Relaxed structures: R-3c ZnCO3(10-14) on P4/mmm K2PtCl4(001)

3 cells of ZnCO3(10-14) on 2 of K2PtCl4(001), with [20-2-1] along [100]; the film is strained by +0.0% and −4.4% in the plane and +2.7% along its normal. The learned potential PET-MAD placed the film on the substrate, for up to three pairs of terminations. DFT then relaxed up to 6 Å on each side of the interface, with the rest of the substrate held and the rest of the film rigid, and the same atoms of each slab alone.

The interface (C42Cl40K20O126Pt10Zn42), relaxed in r2SCAN+rVV10:
280
Lattice="6.9727 0 0 0 13.9454 0 0 0 53.76" pbc="T T F"
K 0.008 3.487 6.749
K 0.008 10.46 6.749
Cl 1.641 1.631 8.489
Cl 5.329 1.626 8.467
Cl 1.64 5.339 8.493
Cl 5.329 5.336 8.478
Pt 6.971 6.97 8.511
Cl 1.641 8.604 8.489
Cl 5.329 8.599 8.467
Cl 1.64 12.312 8.493
Cl 5.329 12.309 8.478
Pt 6.971 13.943 8.511
K 3.49 0 10.46
K 3.49 6.973 10.46
K 6.97 3.489 10.555
K 6.97 10.462 10.555
Pt 0 0 12.54
Cl 1.636 1.636 12.54
Cl 5.336 1.636 12.54
Cl 1.636 5.336 12.54
Cl 5.336 5.336 12.54
Pt 0 6.973 12.54
Cl 1.636 8.609 12.54
Cl 5.336 8.609 12.54
Cl 1.636 12.309 12.54
Cl 5.336 12.309 12.54
K 3.486 0 14.564
K 0 3.486 14.564
K 3.486 6.973 14.564
K 0 10.459 14.564
Pt 0 0 16.589
Cl 1.636 1.636 16.589
Cl 5.336 1.636 16.589
Cl 1.636 5.336 16.589
Cl 5.336 5.336 16.589
Pt 0 6.973 16.589
Cl 1.636 8.609 16.589
Cl 5.336 8.609 16.589
Cl 1.636 12.309 16.589
Cl 5.336 12.309 16.589
K 3.486 0 18.613
K 0 3.486 18.613
K 3.486 6.973 18.613
K 0 10.459 18.613
Pt 0 0 20.637
Cl 1.636 1.636 20.637
Cl 5.336 1.636 20.637
Cl 1.636 5.336 20.637
Cl 5.336 5.336 20.637
Pt 0 6.973 20.637
Cl 1.636 8.609 20.637
Cl 5.336 8.609 20.637
Cl 1.636 12.309 20.637
Cl 5.336 12.309 20.637
K 3.493 6.973 22.63
K 3.491 13.943 22.64
K 0 3.491 22.722
K 0.003 10.463 22.735
Pt 6.964 0.008 24.733
Cl 1.607 1.664 24.7
Cl 5.352 1.665 24.744
Cl 1.647 5.324 24.699
Cl 5.375 5.32 24.712
Pt 0.023 6.969 24.713
Cl 1.645 8.616 24.716
Cl 5.371 8.614 24.697
Cl 1.608 12.299 24.736
Cl 5.346 12.302 24.75
K 3.451 0.036 26.335
K 3.529 6.957 26.344
O 1.564 0.502 28.487
O 4.98 3.707 28.476
O 1.544 5.17 28.506
O 4.944 8.336 28.476
O 1.543 9.788 28.497
O 4.968 12.991 28.503
O 0.725 3.193 29.13
O 4.189 5.69 29.116
O 0.718 7.823 29.143
O 0.732 12.48 29.119
O 4.199 1.023 29.169
C 4.197 4.38 29.183
C 0.728 4.498 29.176
C 4.184 9.02 29.208
C 0.726 9.129 29.179
O 4.202 10.321 29.166
C 4.204 13.664 29.245
C 0.739 13.783 29.162
Zn 5.934 2.163 29.32
Zn 5.933 6.799 29.345
Zn 5.937 11.434 29.326
Zn 2.427 2.096 29.389
Zn 2.433 11.35 29.377
Zn 2.416 6.712 29.458
O 6.862 0.435 29.952
O 3.367 3.809 30.017
O 6.851 5.079 29.985
O 3.36 8.441 30.039
O 6.844 9.72 29.974
O 3.375 13.081 30.057
O 2.131 1.448 31.313
O 5.627 2.765 31.289
O 2.134 6.087 31.348
O 5.625 7.419 31.297
O 2.132 10.743 31.314
O 5.631 12.062 31.292
O 4.84 0.832 32.044
O 1.337 3.385 32.046
Zn 3.109 4.403 32.043
Zn 6.582 4.454 32.005
O 4.833 5.484 32.044
Zn 3.105 9.069 32.045
Zn 6.585 9.107 32.006
O 4.839 10.133 32.05
O 1.335 12.684 32.044
Zn 6.587 13.752 32
C 1.332 2.099 32.076
C 4.836 2.118 32.061
C 1.331 6.748 32.101
C 4.83 6.77 32.063
O 1.338 8.032 32.056
C 1.338 11.399 32.075
C 4.836 11.419 32.066
Zn 3.1 13.714 32.052
O 4.042 2.744 32.843
O 4.038 7.397 32.846
O 4.04 12.047 32.844
O 0.538 1.467 32.851
O 0.531 6.116 32.868
O 0.544 10.767 32.851
O 6.252 3.802 34.045
O 6.252 8.451 34.045
O 6.252 13.099 34.045
O 2.807 0.439 34.061
O 2.807 5.088 34.061
O 2.807 9.736 34.061
O 1.986 3.15 34.819
O 1.986 7.799 34.819
O 1.986 12.447 34.819
O 5.521 1.054 34.886
Zn 0.267 2.106 34.851
Zn 3.756 2.105 34.855
C 2.018 4.441 34.853
C 5.498 4.42 34.859
O 5.521 5.703 34.886
Zn 0.267 6.755 34.851
Zn 3.756 6.753 34.855
C 2.018 9.089 34.853
C 5.498 9.068 34.859
O 5.521 10.351 34.886
Zn 0.267 11.403 34.851
Zn 3.756 11.402 34.855
C 2.018 13.738 34.853
C 5.498 13.717 34.859
O 4.712 3.772 35.643
O 4.712 8.421 35.643
O 4.712 13.069 35.643
O 1.258 0.418 35.668
O 1.258 5.067 35.668
O 1.258 9.715 35.668
O 3.422 1.478 36.845
O 3.422 6.126 36.845
O 3.422 10.775 36.845
O 6.95 2.764 36.862
O 6.95 7.412 36.862
O 6.95 12.061 36.862
O 6.129 0.826 37.619
O 6.129 5.474 37.619
O 6.129 10.123 37.619
C 2.668 2.096 37.659
C 6.161 2.117 37.653
O 2.692 3.379 37.686
Zn 0.926 4.429 37.656
Zn 4.41 4.431 37.652
C 2.668 6.744 37.659
C 6.161 6.765 37.653
O 2.692 8.027 37.686
Zn 0.926 9.077 37.656
Zn 4.41 9.079 37.652
C 2.668 11.393 37.659
C 6.161 11.414 37.653
O 2.692 12.676 37.686
Zn 0.926 13.726 37.656
Zn 4.41 13.728 37.652
O 1.882 1.448 38.443
O 1.882 6.096 38.443
O 1.882 10.745 38.443
O 5.401 2.743 38.468
O 5.401 7.391 38.468
O 5.401 12.04 38.468
O 0.592 3.802 39.646
O 0.592 8.451 39.646
O 0.592 13.099 39.646
O 4.12 0.439 39.662
O 4.12 5.088 39.662
O 4.12 9.736 39.662
O 3.3 3.15 40.42
O 3.3 7.799 40.42
O 3.3 12.447 40.42
O 6.835 1.054 40.486
Zn 1.581 2.106 40.452
Zn 5.069 2.105 40.456
C 3.331 4.441 40.454
C 6.811 4.42 40.46
O 6.835 5.703 40.486
Zn 1.581 6.755 40.452
Zn 5.069 6.753 40.456
C 3.331 9.089 40.454
C 6.811 9.068 40.46
O 6.835 10.351 40.486
Zn 1.581 11.403 40.452
Zn 5.069 11.402 40.456
C 3.331 13.738 40.454
C 6.811 13.717 40.46
O 6.026 3.772 41.244
O 6.026 8.421 41.244
O 6.026 13.069 41.244
O 2.571 0.418 41.269
O 2.571 5.067 41.269
O 2.571 9.715 41.269
O 4.79 1.463 42.463
O 1.3 2.742 42.463
O 4.79 6.111 42.463
O 1.3 7.391 42.463
O 4.79 10.76 42.463
O 1.3 12.039 42.463
C 0.506 2.113 43.24
C 3.993 2.091 43.239
C 3.993 6.739 43.239
C 0.506 6.761 43.24
C 0.506 11.41 43.24
C 3.993 11.388 43.239
O 0.505 0.829 43.272
O 3.986 3.375 43.263
Zn 2.232 4.406 43.287
Zn 5.718 4.445 43.276
O 0.505 5.477 43.272
O 3.986 8.023 43.263
Zn 2.232 9.055 43.287
Zn 5.718 9.094 43.276
O 0.505 10.126 43.272
O 3.986 12.672 43.263
Zn 2.232 13.703 43.287
Zn 5.718 13.742 43.276
O 3.199 1.439 44.004
O 6.68 2.764 44.002
O 3.199 6.088 44.004
O 6.68 7.413 44.002
O 3.199 10.736 44.004
O 6.68 12.061 44.002
O 5.447 0.416 45.31
O 1.958 3.784 45.31
O 5.447 5.065 45.31
O 1.958 8.433 45.31
O 5.447 9.713 45.31
O 1.958 13.081 45.31
Zn 2.877 2.059 45.942
Zn 6.364 2.143 45.94
Zn 2.877 6.707 45.942
Zn 6.364 6.792 45.94
Zn 2.877 11.356 45.942
Zn 6.364 11.44 45.94
C 1.117 4.367 46.12
C 4.604 4.482 46.118
C 1.117 9.015 46.12
C 4.604 9.131 46.118
C 1.117 13.664 46.12
C 4.604 13.779 46.118
O 1.117 1.02 46.175
O 4.604 3.179 46.17
O 1.117 5.668 46.175
O 4.604 7.827 46.17
O 1.117 10.317 46.175
O 4.604 12.476 46.17
O 3.813 0.507 46.825
O 0.329 3.69 46.828
O 3.813 5.156 46.825
O 0.329 8.339 46.828
O 3.813 9.805 46.825
O 0.329 12.987 46.828
